Relaxed surfaces of CuBiAg5Ta5Se4Te20Cs12 (F222)

Miller indices refer to the conventional cell with roughly a = 6.4 Å, b = 44.8 Å, c = 26.1 Å. A slab's termination, or an adsorbate's site, needn't be the most stable one. Unless it was free, the lattice is the bulk crystal's, which may come from another functional.

A (001) slab (5 Ag, 1 Bi, 12 Cs, 1 Cu, 4 Se, 5 Ta and 20 Te atoms), relaxed in r2SCAN+rVV10 with the first 18 atoms held:
48
Lattice="6.4143 0 0 -3.2072 22.3171 0 0 0 26.6344" pbc="T T F"
Te -0.117 2.144 11.689
Te 3.354 5.181 11.691
Te 3.073 9.631 11.681
Te 0.134 12.686 11.681
Te -0.146 17.136 11.691
Te 3.324 20.174 11.689
Cs 0.01 7.395 11.911
Cs 3.197 14.922 11.911
Cs 3.207 0 12.077
Cs 1.604 11.159 14.94
Cs 4.714 3.488 14.986
Cs -1.507 18.829 14.986
Te 1.439 5.782 15.14
Te 1.768 16.535 15.14
Se 1.53 1.352 15.228
Te 4.935 8.868 15.164
Te -1.727 13.449 15.164
Se 1.677 20.965 15.228
Cs 0 0 8.348
Cs 3.21 7.413 8.402
Cs -0.003 14.904 8.402
Te 3.337 2.162 8.581
Te -0.123 5.178 8.56
Te 0.128 9.647 8.563
Te 3.079 12.67 8.563
Te 3.33 17.14 8.56
Te -0.129 20.155 8.581
Ag 1.606 3.681 10.148
Ta 4.822 3.669 10.123
Ag -1.604 11.159 10.143
Ta 1.604 11.159 10.115
Ta -1.615 18.648 10.123
Ag 1.601 18.636 10.148
Cu 0 0 16.634
Bi 3.207 0 16.698
Ta -0.003 7.328 16.713
Ag 3.204 7.294 16.683
Ag 0.003 15.023 16.683
Ta 3.211 14.99 16.713
Se 4.913 1.395 18.074
Se -1.706 20.922 18.074
Te 1.48 8.849 18.247
Te 1.727 13.468 18.247
Cs 1.675 3.457 18.34
Te 4.96 5.797 18.267
Te -1.752 16.52 18.267
Cs 1.532 18.86 18.34
Cs -1.604 11.159 18.39

A (031) slab (10 Ag, 2 Bi, 24 Cs, 2 Cu, 8 Se, 10 Ta and 40 Te atoms), relaxed in r2SCAN+rVV10:
96
Lattice="6.4143 0 0 0 45.2401 0 0 0 28.0409" pbc="T T F"
Cs 0.287 22.074 8.377
Cs 4.578 29.677 8.419
Te 4.908 25.605 8.487
Te 6.287 33.276 8.47
Cs 0.235 37.355 8.46
Te 6.338 18.019 8.591
Te 4.858 40.905 8.593
Cs 4.504 44.984 8.592
Te 6.27 3.33 8.737
Cs 0.224 7.446 8.911
Cs 4.776 14.346 8.865
Se 4.625 10.656 9.217
Te 3.486 20.858 9.994
Te 1.388 28.375 9.983
Te 3.429 36.055 10.009
Te 1.305 43.671 10.144
Te 3.408 6.063 10.345
Se 1.645 13.319 10.503
Ag 1.65 33.941 10.519
Ag 1.699 18.784 10.606
Ag 3.151 26.261 10.563
Ta 6.349 26.272 10.57
Ta 4.867 33.933 10.57
Ag 3.079 41.553 10.647
Ta 4.917 18.766 10.656
Ta 6.278 41.549 10.698
Ag 1.64 3.93 10.8
Ta 4.855 3.933 10.857
Bi 0.01 11.346 10.973
Cu 3.175 11.386 11.107
Te 1.395 24.207 11.281
Te 3.379 31.879 11.263
Te 3.415 16.745 11.433
Te 1.349 39.49 11.386
Te 3.375 1.862 11.517
Se 1.654 9.442 11.637
Te 4.89 26.944 12.648
Te 6.357 34.579 12.637
Te 6.409 19.503 12.698
Te 4.787 42.187 12.766
Te 6.351 4.55 12.924
Se 4.763 12.063 12.86
Cs 0.068 30.506 13
Cs 4.657 22.955 13.125
Cs 4.659 38.114 13.119
Cs 0.101 15.431 13.201
Cs 0.065 0.48 13.254
Cs 4.848 8.213 13.266
Cs 3.309 18.8 14.84
Cs 1.641 26.018 14.774
Cs 3.272 33.751 14.787
Cs 1.45 11.276 14.915
Cs 1.452 41.358 14.922
Cs 3.275 3.725 15.041
Te 3.144 29.681 15.116
Se 1.556 22.168 15.181
Te 3.202 14.728 15.343
Te 1.58 37.284 15.275
Te 1.683 7.287 15.393
Te 3.15 44.892 15.404
Se 4.861 24.789 16.403
Te 0.167 32.369 16.523
Te 0.208 17.486 16.608
Te 4.556 39.981 16.655
Te 0.172 2.352 16.778
Te 4.602 10.024 16.76
Cu 6.382 22.845 16.933
Bi 3.217 22.885 17.068
Ta 1.648 30.298 17.184
Ag 4.848 30.301 17.241
Ta 3.071 37.922 17.343
Ag 4.906 15.447 17.435
Ta 1.709 15.465 17.384
Ag 6.286 37.918 17.394
Ta 1.66 0.298 17.471
Ag 4.858 0.29 17.522
Ta 3.142 7.959 17.471
Ag 6.358 7.969 17.478
Se 4.852 20.912 17.538
Te 0.201 28.167 17.696
Te 4.512 35.8 17.897
Te 0.279 13.373 18.046
Te 0.221 43.416 18.032
Te 4.595 5.856 18.058
Se 1.418 23.575 18.824
Cs 3.431 26.785 19.13
Cs 1.569 19.885 19.176
Te 3.062 30.901 19.304
Te 3.131 16.212 19.449
Cs 1.297 34.487 19.449
Te 1.651 38.566 19.447
Te 3.08 0.955 19.571
Cs 1.371 4.554 19.622
Te 1.701 8.626 19.554
Cs 3.442 42.117 19.581
Cs 3.494 12.157 19.664

A (001) slab (10 Ag, 2 Bi, 24 Cs, 2 Cu, 8 Se, 10 Ta and 40 Te atoms), relaxed in r2SCAN+rVV10 with the first 32 atoms held:
96
Lattice="12.8287 0 0 -3.2072 22.3171 0 0 0 29.4975" pbc="T T F"
Cs 3.207 0 12.077
Cs 9.622 0 12.077
Cs 1.604 11.159 14.94
Cs 8.018 11.159 14.94
Cs 4.714 3.488 14.986
Cs 11.129 3.488 14.986
Cs -1.507 18.829 14.986
Cs 4.907 18.829 14.986
Te 1.439 5.782 15.14
Te 7.854 5.782 15.14
Te 1.768 16.535 15.14
Te 8.182 16.535 15.14
Se 1.53 1.352 15.228
Se 7.944 1.352 15.228
Te 4.935 8.868 15.164
Te 11.349 8.868 15.164
Te -1.727 13.449 15.164
Te 4.687 13.449 15.164
Se 1.677 20.965 15.228
Se 8.092 20.965 15.228
Cu 0 0 16.692
Bi 3.207 0 16.692
Cu 6.414 0 16.692
Bi 9.622 0 16.692
Ta 0 7.331 16.692
Ag 3.207 7.291 16.692
Ta 6.414 7.331 16.692
Ag 9.622 7.291 16.692
Ag 0 15.026 16.692
Ta 3.207 14.987 16.692
Ag 6.414 15.026 16.692
Ta 9.622 14.987 16.692
Cs -0.001 0.01 8.375
Cs 3.279 7.342 8.391
Cs 9.67 7.33 8.369
Cs -0.043 14.991 8.369
Cs 6.35 14.98 8.387
Te 0.152 9.616 8.497
Te 6.57 9.623 8.482
Te 3.057 12.697 8.483
Te 9.475 12.703 8.495
Te 0.007 5.142 8.632
Te 9.622 17.179 8.628
Te 3.504 2.061 8.746
Te 9.807 2.228 8.721
Te 6.392 5.137 8.67
Te 3.235 17.183 8.66
Te -0.19 20.104 8.724
Te 6.131 20.257 8.74
Ag -1.601 11.16 10.023
Ta 1.606 11.162 10.033
Ag 4.813 11.16 10.01
Ta 8.021 11.159 10.032
Ag 1.721 3.608 10.22
Ta 4.931 3.638 10.244
Ta 11.33 3.703 10.226
Ta -1.708 18.62 10.225
Ta 4.7 18.681 10.236
Ag 7.909 18.712 10.22
Ag 8.095 3.692 10.349
Ag 1.526 18.622 10.333
Te 3.095 9.669 11.61
Te 9.502 9.657 11.606
Te 0.125 12.664 11.606
Te 6.532 12.651 11.609
Te 3.437 5.201 11.748
Te 6.193 17.116 11.741
Te -0.055 2.144 11.797
Te 9.885 5.278 11.765
Te -0.262 17.047 11.763
Te 9.676 20.187 11.792
Te 6.385 2.121 11.853
Cs 6.462 7.443 11.89
Cs 0.088 7.451 11.896
Cs 3.163 14.884 11.892
Cs 9.538 14.869 11.891
Te 3.243 20.17 11.858
Se 4.931 1.379 18.124
Se -1.723 20.944 18.127
Se 11.312 1.429 18.215
Cs 8.049 3.557 18.151
Te 1.477 8.855 18.236
Te 7.893 8.855 18.235
Te 1.729 13.461 18.236
Te 8.143 13.462 18.236
Cs 7.986 18.766 18.156
Se 4.721 20.877 18.202
Cs 1.696 3.467 18.274
Te 4.967 5.811 18.272
Te 11.385 5.797 18.265
Te -1.76 16.509 18.27
Te 4.651 16.518 18.266
Cs 1.51 18.847 18.273
Cs -1.601 11.16 18.358
Cs 4.809 11.159 18.358
Cs 9.575 0.028 20.844

A (021) slab (10 Ag, 2 Bi, 24 Cs, 2 Cu, 8 Se, 10 Ta and 40 Te atoms), relaxed in r2SCAN+rVV10 with the first 65 atoms held:
96
Lattice="6.4143 0 0 -3.2072 34.4431 0 0 0 36.2494" pbc="T T F"
Te -0.146 2.825 12.521
Te -1.48 24.565 12.569
Cs -1.604 28.548 12.95
Te 3.354 19.531 13.127
Ta -1.604 17.356 13.28
Ag 1.604 17.373 13.26
Cs 4.907 6.432 13.367
Te 3.324 15.191 13.424
Se 4.737 10.231 13.793
Te -0.134 32.02 13.898
Cs 3.197 1.558 14.35
Te 1.48 26.893 14.55
Ta 0 24.733 14.731
Cs 0 13.507 14.805
Ag 3.207 24.707 14.761
Te 1.439 22.547 14.904
Te 1.768 5.063 15.213
Te -0.117 17.561 15.44
Cs 1.507 9.031 15.577
Te -3.073 34.378 15.904
Ta -1.604 32.209 16.065
Ag 1.604 32.209 16.065
Te 3.341 30.04 16.226
Cs -1.7 20.944 16.552
Te 3.09 12.413 16.689
Te -1.439 24.912 16.916
Te 4.647 7.428 17.225
Cs 3.207 16.468 17.324
Ta 3.207 5.242 17.399
Ag 0 5.267 17.369
Te 4.687 3.081 17.58
Cs -0.01 28.416 17.78
Te -0.134 32.398 18.231
Se 1.53 19.744 18.336
Te 0.117 14.783 18.706
Ta 1.604 12.618 18.85
Cs 1.7 23.543 18.763
Ag 4.811 12.601 18.869
Te 0.146 10.444 19.002
Cs 1.604 1.427 19.179
Te 1.727 5.409 19.56
Te 3.061 27.15 19.608
Cs 3.217 31.124 20.083
Se -1.53 21.974 20.233
Cu 0 19.983 20.314
Bi 3.207 19.983 20.314
Se -1.53 17.992 20.396
Cs 3.217 8.842 20.546
Te 3.061 12.816 21.02
Te 4.935 0.113 21.069
Cs 4.811 4.096 21.45
Te 0.146 29.522 21.626
Ta 1.604 27.348 21.779
Ag -1.604 27.364 21.759
Cs 1.7 16.423 21.866
Te 0.117 25.182 21.923
Se 1.53 20.222 22.293
Te -0.134 7.568 22.398
Cs -0.01 11.549 22.849
Te 1.48 2.441 23.049
Ta 0 0.281 23.23
Ag 3.207 0.255 23.26
Cs 3.207 23.498 23.305
Te -1.768 32.538 23.404
Te 4.975 15.054 23.712
Te -0.189 2.646 8.181
Cs 0.15 6.528 8.956
Se 4.621 9.724 9.919
Ag 1.58 2.748 10.324
Ta 4.784 2.723 10.333
Te 3.34 4.925 10.266
Te 3.309 0.545 10.432
Cs 4.766 13.39 10.441
Te -0.168 17.133 11.105
Cs 0.152 21.045 11.698
Bi -0.003 9.969 11.795
Se 1.625 12.005 11.787
Cu 3.164 9.972 11.912
Se 1.651 7.966 11.986
Cs 3.248 33.553 11.991
Te 3.057 27.508 23.949
Cs -1.678 18.823 24.03
Te 3.32 9.913 24.337
Ag 1.597 7.733 24.589
Ta 4.824 7.779 24.586
Te 3.398 5.582 24.765
Cs 1.433 31.033 24.84
Te 4.979 0.511 25.409
Te 1.475 17.472 25.719
Ta 0.007 15.297 25.914
Ag 3.213 15.277 25.879
Te 1.445 13.107 26.08
Cs 0.19 4.089 26.193
Te -0.145 8.038 26.753
Cs 4.631 11.601 27.501
Te 4.953 15.502 28.039

A (012) slab (10 Ag, 2 Bi, 24 Cs, 2 Cu, 8 Se, 10 Ta and 40 Te atoms), relaxed in r2SCAN+rVV10 with the first 64 atoms held:
96
Lattice="6.4143 0 0 -3.2072 46.5219 0 0 0 33.8203" pbc="T T F"
Cs 0.01 26.761 12.536
Cs 4.907 14.924 12.81
Te 4.687 2.157 13.191
Se 1.677 12.806 13.18
Ta -1.604 30.849 13.188
Ag 1.604 30.824 13.195
Te 3.073 24.681 13.387
Cs -1.604 46.418 13.622
Se 4.737 10.212 13.943
Cs 0 34.905 14.021
Ag 0 4.101 14.213
Ta 3.207 4.063 14.224
Te 0.134 21.749 14.249
Te 3.324 32.739 14.254
Te 1.727 44.284 14.483
Cs 3.197 19.539 14.659
Cs 1.507 8.23 14.777
Te -0.146 29.825 15.112
Te 4.647 5.986 15.277
Ag -1.604 23.651 15.303
Ta 1.604 23.651 15.303
Te -1.768 41.316 15.329
Te -0.146 17.477 15.494
Cs 1.507 39.072 15.829
Cs 3.197 27.763 15.947
Te 1.727 3.019 16.123
Te 3.324 14.563 16.352
Te 0.134 25.553 16.357
Ag 0 43.201 16.394
Ta 3.207 43.239 16.382
Cs 0 12.397 16.585
Se -1.677 37.09 16.663
Cs 4.811 0.884 16.984
Te 3.073 22.622 17.219
Ag 1.604 16.478 17.411
Ta 4.811 16.453 17.418
Se 1.677 34.496 17.426
Te -1.727 45.145 17.415
Te 3.09 10.45 17.561
Cs -1.507 32.378 17.796
Cs 0.01 20.541 18.07
Te 1.768 42.191 18.309
Te 0.146 7.535 18.416
Bi 0 36.206 18.449
Cu 3.207 36.206 18.449
Te 3.354 18.356 18.482
Te 1.768 30.221 18.59
Cs 3.217 5.349 18.829
Cs -1.507 40.034 19.102
Te -0.117 15.441 19.338
Ta 1.604 9.437 19.48
Ag 4.811 9.413 19.488
Te -1.727 27.267 19.484
Se 1.677 37.916 19.473
Te -0.134 3.269 19.68
Cs 1.604 25.006 19.915
Se -1.677 35.322 20.235
Cs 3.207 13.493 20.314
Te 3.341 0.337 20.542
Te 0.117 11.327 20.546
Ag 0 29.211 20.505
Ta 3.207 29.173 20.516
Cs 3.197 44.649 20.951
Cs 1.507 33.34 21.07
Te 1.781 18.996 8.164
Te 4.717 16.127 9.053
Cs 1.544 13.929 9.575
Ag 0.044 18.037 10.12
Ta 3.247 18.034 10.076
Se 4.718 12.033 10.441
Cs 1.481 21.901 10.629
Te 4.685 19.982 11.133
Se 1.712 9.359 11.228
Te -0.152 31.941 11.339
Cs 4.883 7.323 11.547
Te 1.807 17.02 12.047
Te 3.347 28.933 12.115
Bi 0.007 11.088 12.155
Cu 3.212 11.12 12.21
Te 1.765 5.087 12.288
Te 3.064 8.429 21.413
Ag 1.594 2.227 21.597
Ta 4.807 2.243 21.614
Te -1.762 31.102 21.581
Te -0.213 42.539 21.74
Cs -0.001 6.311 22.2
Te 1.745 28.113 22.38
Te 3.278 39.541 22.504
Te 3.328 4.131 22.673
Cs 0.077 37.624 22.828
Te 6.266 1.211 23.529
Ag 1.517 41.416 23.623
Ta -1.699 41.46 23.633
Cs -0.042 45.543 24.298
Te 3.235 43.33 24.714
Te -0.259 40.39 25.506

A (011) slab (5 Ag, 1 Bi, 12 Cs, 1 Cu, 4 Se, 5 Ta and 20 Te atoms), relaxed in r2SCAN+rVV10:
48
Lattice="6.4143 0 0 0 25.8867 0 0 0 28.1989" pbc="T T F"
Te 1.819 13.393 8.238
Te 6.185 0.903 8.321
Te 4.751 10.761 9.74
Te 3.256 24.123 9.775
Cs 1.487 16.781 10.093
Cs 0.103 4.251 10.243
Ag 0.079 12.868 10.349
Ta 3.284 12.862 10.308
Ta 4.742 0.313 10.391
Ag 1.54 0.358 10.399
Cs 0.005 22.215 10.645
Cs 1.6 8.874 10.916
Te 4.721 14.979 10.925
Te 3.31 2.43 11.054
Te 2.992 20.012 11.942
Se 4.754 7.085 12.135
Te 1.842 12.34 12.463
Te 6.221 25.596 12.493
Se 1.707 4.727 13.544
Cs 4.993 10.554 13.686
Te 0.063 17.468 13.66
Cs 3.141 23.84 13.749
Bi 0.019 6.647 14.099
Cu 3.217 6.647 14.099
Ta 1.538 19.59 14.099
Ag 4.725 19.59 14.099
Cs 3.141 15.341 14.45
Cs 4.993 2.739 14.513
Te 0.063 21.712 14.539
Se 1.707 8.567 14.655
Te 1.842 0.954 15.736
Te 6.221 13.584 15.706
Se 4.754 6.209 16.064
Te 2.992 19.169 16.257
Te 3.31 10.864 17.145
Cs 1.6 4.42 17.283
Te 4.721 24.202 17.274
Cs 0.005 16.966 17.554
Ag 1.54 12.936 17.8
Ta 4.742 12.981 17.808
Ag 0.079 0.426 17.85
Ta 3.284 0.432 17.891
Cs 0.103 9.043 17.956
Cs 1.487 22.4 18.106
Te 3.256 15.058 18.424
Te 4.751 2.533 18.459
Te 6.185 12.391 19.878
Te 1.819 25.788 19.96
